Relaxed structures: P63/mmc MoTe2(0001) on R-3c AlF3(0001)

7 cells of MoTe2(0001) on 4 of AlF3(0001), with [41-50] along [1-210]; the film is strained by +2.2% and +2.2% in the plane and −1.4% along its normal. The learned potential PET-MAD placed the film on the substrate, for up to three pairs of terminations. DFT then relaxed up to 6 Å on each side of the interface, with the rest of the substrate held and the rest of the film rigid, and the same atoms of each slab alone.

The strained slab of P63/mmc MoTe2(0001) alone (28 Mo and 56 Te atoms), relaxed in r2SCAN+rVV10:
84
Lattice="-9.5902 0 0 4.7951 -8.3054 0 0 0 38.4" pbc="T T F"
Te 2.892 -7.685 7.01
Te -3.273 -6.498 7.009
Te 0.153 -5.311 7.01
Te -6.013 -4.125 7.01
Te -2.588 -2.939 7.01
Te 0.836 -1.752 7.01
Te -5.329 -0.566 7.009
Mo -4.643 -8.078 8.777
Mo -1.218 -6.891 8.777
Mo 2.207 -5.705 8.777
Mo -3.958 -4.518 8.777
Mo -0.533 -3.332 8.777
Mo -6.698 -2.145 8.777
Mo -3.273 -0.959 8.777
Te 2.891 -7.682 10.545
Te -3.274 -6.496 10.544
Te 0.151 -5.309 10.544
Te -6.014 -4.122 10.544
Te -2.589 -2.936 10.545
Te 0.836 -1.749 10.545
Te -5.329 -0.563 10.544
Te -4.645 -8.082 13.921
Te -1.22 -6.896 13.921
Te 2.205 -5.709 13.921
Te -3.96 -4.522 13.921
Te -0.535 -3.336 13.921
Te -6.7 -2.15 13.921
Te -3.275 -0.963 13.921
Mo 2.892 -7.686 15.691
Mo -3.273 -6.5 15.691
Mo 0.152 -5.313 15.691
Mo -6.013 -4.127 15.691
Mo -2.588 -2.94 15.691
Mo 0.837 -1.754 15.691
Mo -5.328 -0.567 15.691
Te -4.643 -8.085 17.462
Te -1.218 -6.898 17.462
Te 2.207 -5.712 17.462
Te -3.958 -4.525 17.462
Te -0.533 -3.339 17.462
Te -6.698 -2.152 17.462
Te -3.273 -0.966 17.462
Te 2.904 -7.684 20.936
Te -3.261 -6.497 20.936
Te 0.164 -5.311 20.936
Te -6.001 -4.124 20.936
Te -2.576 -2.938 20.936
Te 0.849 -1.751 20.936
Te -5.316 -0.565 20.936
Mo -4.632 -8.08 22.707
Mo -1.207 -6.894 22.707
Mo 2.218 -5.707 22.707
Mo -3.947 -4.521 22.707
Mo -0.522 -3.334 22.707
Mo -6.687 -2.148 22.707
Mo -3.262 -0.961 22.707
Te 2.906 -7.683 24.476
Te -3.259 -6.497 24.476
Te 0.166 -5.31 24.476
Te -5.999 -4.124 24.476
Te -2.574 -2.937 24.476
Te 0.851 -1.751 24.476
Te -5.314 -0.564 24.476
Te -4.634 -8.078 27.859
Te -1.209 -6.892 27.859
Te 2.216 -5.705 27.859
Te -3.949 -4.519 27.859
Te -0.524 -3.332 27.859
Te -6.689 -2.146 27.859
Te -3.264 -0.959 27.859
Mo 2.9 -7.68 29.624
Mo -3.265 -6.494 29.624
Mo 0.16 -5.307 29.624
Mo -6.005 -4.121 29.624
Mo -2.58 -2.934 29.624
Mo 0.845 -1.748 29.624
Mo -5.32 -0.561 29.624
Te -4.632 -8.077 31.391
Te -1.207 -6.89 31.391
Te 2.218 -5.704 31.391
Te -3.947 -4.517 31.391
Te -0.522 -3.331 31.391
Te -6.687 -2.145 31.391
Te -3.262 -0.958 31.391

The interface (36 Al, 108 F, 28 Mo and 56 Te atoms), relaxed in r2SCAN+rVV10:
228
Lattice="-9.5902 0 0 4.7951 -8.3054 0 0 0 61.44" pbc="T T F"
F 2.425 -6.735 6.534
F 0.027 -2.582 6.534
Al 2.452 -6.866 8.159
Al 0.054 -2.714 8.159
F -4.001 -6.348 8.811
F -6.399 -2.195 8.811
F 3.098 -8.258 8.919
F 0.938 -6.662 8.927
F -1.356 -5.573 8.882
F 0.7 -4.105 8.919
F -1.46 -2.51 8.927
F -3.754 -1.42 8.882
F -6.295 -5.58 8.96
F -8.692 -1.428 8.96
Al -0.079 -5.516 9.957
Al -2.476 -1.363 9.957
Al -4.809 -5.612 10.061
Al -7.207 -1.459 10.061
F -0.512 -6.894 11.032
F 1.435 -5.284 11.006
F -3.366 -5.192 10.994
F -5.726 -4.38 10.991
F -2.909 -2.741 11.032
F -0.963 -1.131 11.006
F -5.763 -1.04 10.994
F -8.123 -0.228 10.991
F -5.352 -6.941 11.068
F -0.906 -4.34 11.072
F -7.749 -2.789 11.068
F -3.304 -0.188 11.072
Al 0.009 -8.269 12.064
Al 2.387 -4.186 12.072
Al -2.388 -4.117 12.064
Al -0.01 -0.033 12.072
F 3.354 -8.067 13.135
F -1.442 -8.03 13.116
F -3.843 -7.209 13.1
F 0.946 -7.163 13.132
F 2.913 -5.56 13.09
F -1.931 -5.532 13.097
F -3.839 -3.878 13.116
F 0.956 -3.914 13.135
F -6.241 -3.057 13.1
F -1.452 -3.01 13.132
F -4.329 -1.379 13.097
F 0.515 -1.407 13.09
Al -2.398 -6.921 14.159
Al 2.398 -6.921 14.159
Al -4.795 -2.768 14.159
Al 0 -2.768 14.159
F -0.957 -6.649 15.199
F 3.839 -6.649 15.199
F -3.354 -5.809 15.199
F 1.441 -5.809 15.199
F -5.28 -4.153 15.199
F -0.485 -4.153 15.199
F -3.354 -2.496 15.199
F 1.441 -2.496 15.199
F -5.752 -1.657 15.199
F -0.957 -1.657 15.199
F -7.677 0 15.199
F -2.882 0 15.199
Al -4.795 -5.537 16.239
Al 0 -5.537 16.239
Al -7.193 -1.384 16.239
Al -2.398 -1.384 16.239
F -4.311 -6.921 17.279
F 0.484 -6.921 17.279
F -6.236 -5.264 17.279
F -1.441 -5.264 17.279
F -3.839 -4.425 17.279
F 0.957 -4.425 17.279
F -6.708 -2.768 17.279
F -1.913 -2.768 17.279
F -8.634 -1.112 17.279
F -3.839 -1.112 17.279
F -6.236 -0.273 17.279
F -1.441 -0.273 17.279
Al -2.398 -4.153 18.319
Al 2.398 -4.153 18.319
Al -4.795 0 18.319
Al 0 0 18.319
F -3.354 -8.033 19.359
F 1.441 -8.033 19.359
F -0.957 -7.194 19.359
F 3.839 -7.194 19.359
F -2.882 -5.537 19.359
F 1.913 -5.537 19.359
F -5.752 -3.88 19.359
F -0.957 -3.88 19.359
F -3.354 -3.041 19.359
F 1.441 -3.041 19.359
F -5.28 -1.384 19.359
F -0.485 -1.384 19.359
Al -2.398 -6.921 20.399
Al 2.398 -6.921 20.399
Al -4.795 -2.768 20.399
Al 0 -2.768 20.399
F -1.925 -8.303 21.436
F -1.421 -5.817 21.449
F 3.341 -5.786 21.412
F 0.505 -4.167 21.422
F -4.318 -4.144 21.443
F -3.811 -1.663 21.438
F -8.644 -1.629 21.409
F -1.891 -0.015 21.419
F 0.958 -6.694 21.458
F -3.832 -6.639 21.461
F -6.231 -2.479 21.459
F -1.435 -2.542 21.465
Al 0.037 -5.552 22.481
Al -4.827 -5.526 22.489
Al -7.224 -1.372 22.494
Al -2.362 -1.398 22.482
F -5.379 -6.93 23.449
F 1.463 -5.277 23.532
F -5.756 -4.38 23.512
F -0.903 -4.372 23.461
F -7.772 -2.774 23.459
F -0.928 -1.141 23.528
F -8.164 -0.241 23.526
F -3.307 -0.234 23.478
F -0.527 -6.922 23.565
F -3.412 -5.224 23.563
F -2.918 -2.781 23.553
F -5.807 -1.067 23.565
Al -2.311 -4.188 24.494
Al -4.716 -0.024 24.504
Al -4.79 -8.23 24.584
Al -7.174 -4.074 24.582
F 3.188 -8.21 25.577
F -4.123 -7.122 25.639
F 0.8 -7.008 25.576
F 2.9 -5.516 25.62
F 0.798 -4.049 25.572
F -6.505 -2.971 25.637
F -1.612 -2.869 25.566
F 0.486 -1.374 25.623
F -2.026 -5.26 25.726
F -4.487 -1.082 25.75
Al 2.338 -6.949 26.365
Al -0.079 -2.808 26.363
F 2.324 -6.971 27.98
F -0.154 -2.848 27.976
Te -2.598 -7.11 30.719
Te 0.814 -5.904 30.721
Te -5.337 -4.735 30.71
Te -1.925 -3.554 30.722
Te -8.055 -2.357 30.734
Te -4.648 -1.172 30.714
Te -1.21 -0.003 30.727
Mo -0.546 -7.5 32.479
Mo 2.88 -6.316 32.47
Mo -3.289 -5.136 32.483
Mo 0.139 -3.933 32.482
Mo -6.011 -2.758 32.486
Mo -2.599 -1.571 32.481
Mo -8.752 -0.383 32.49
Te 3.569 -8.292 34.243
Te 0.828 -5.918 34.24
Te -5.341 -4.743 34.245
Te -1.917 -3.548 34.248
Te -4.648 -1.17 34.248
Te -2.592 -7.106 34.252
Te -8.069 -2.363 34.252
Te -0.545 -7.484 37.709
Te 2.88 -6.298 37.709
Te -3.285 -5.112 37.709
Te 0.14 -3.925 37.709
Te -6.025 -2.739 37.709
Te -2.6 -1.552 37.709
Te -8.765 -0.366 37.709
Mo 3.567 -8.275 39.479
Mo -2.598 -7.089 39.479
Mo 0.828 -5.902 39.479
Mo -5.338 -4.716 39.479
Mo -1.913 -3.529 39.479
Mo -8.078 -2.343 39.479
Mo -4.653 -1.156 39.479
Te -0.543 -7.487 41.25
Te 2.883 -6.301 41.25
Te -3.283 -5.114 41.25
Te 0.143 -3.928 41.25
Te -6.023 -2.741 41.25
Te -2.598 -1.555 41.25
Te -8.763 -0.368 41.25
Te 3.58 -8.273 44.723
Te -2.585 -7.086 44.723
Te 0.84 -5.9 44.723
Te -5.325 -4.713 44.723
Te -1.9 -3.527 44.723
Te -8.066 -2.34 44.723
Te -4.64 -1.154 44.723
Mo -0.531 -7.483 46.494
Mo 2.893 -6.296 46.494
Mo -3.272 -5.11 46.494
Mo 0.153 -3.923 46.494
Mo -6.012 -2.737 46.494
Mo -2.587 -1.55 46.494
Mo -8.752 -0.364 46.494
Te 3.582 -8.272 48.263
Te -2.583 -7.086 48.263
Te 0.842 -5.899 48.263
Te -5.323 -4.713 48.263
Te -1.898 -3.526 48.263
Te -8.063 -2.34 48.263
Te -4.638 -1.153 48.263
Te -0.533 -7.481 51.646
Te 2.892 -6.294 51.646
Te -3.273 -5.108 51.646
Te 0.152 -3.921 51.646
Te -6.013 -2.735 51.646
Te -2.588 -1.548 51.646
Te -8.754 -0.362 51.646
Mo 3.576 -8.269 53.411
Mo -2.589 -7.083 53.411
Mo 0.836 -5.896 53.411
Mo -5.329 -4.71 53.411
Mo -1.904 -3.523 53.411
Mo -8.069 -2.337 53.411
Mo -4.644 -1.15 53.411
Te -0.531 -7.479 55.178
Te 2.894 -6.293 55.178
Te -3.271 -5.106 55.178
Te 0.154 -3.92 55.178
Te -6.012 -2.733 55.178
Te -2.586 -1.547 55.178
Te -8.752 -0.36 55.178
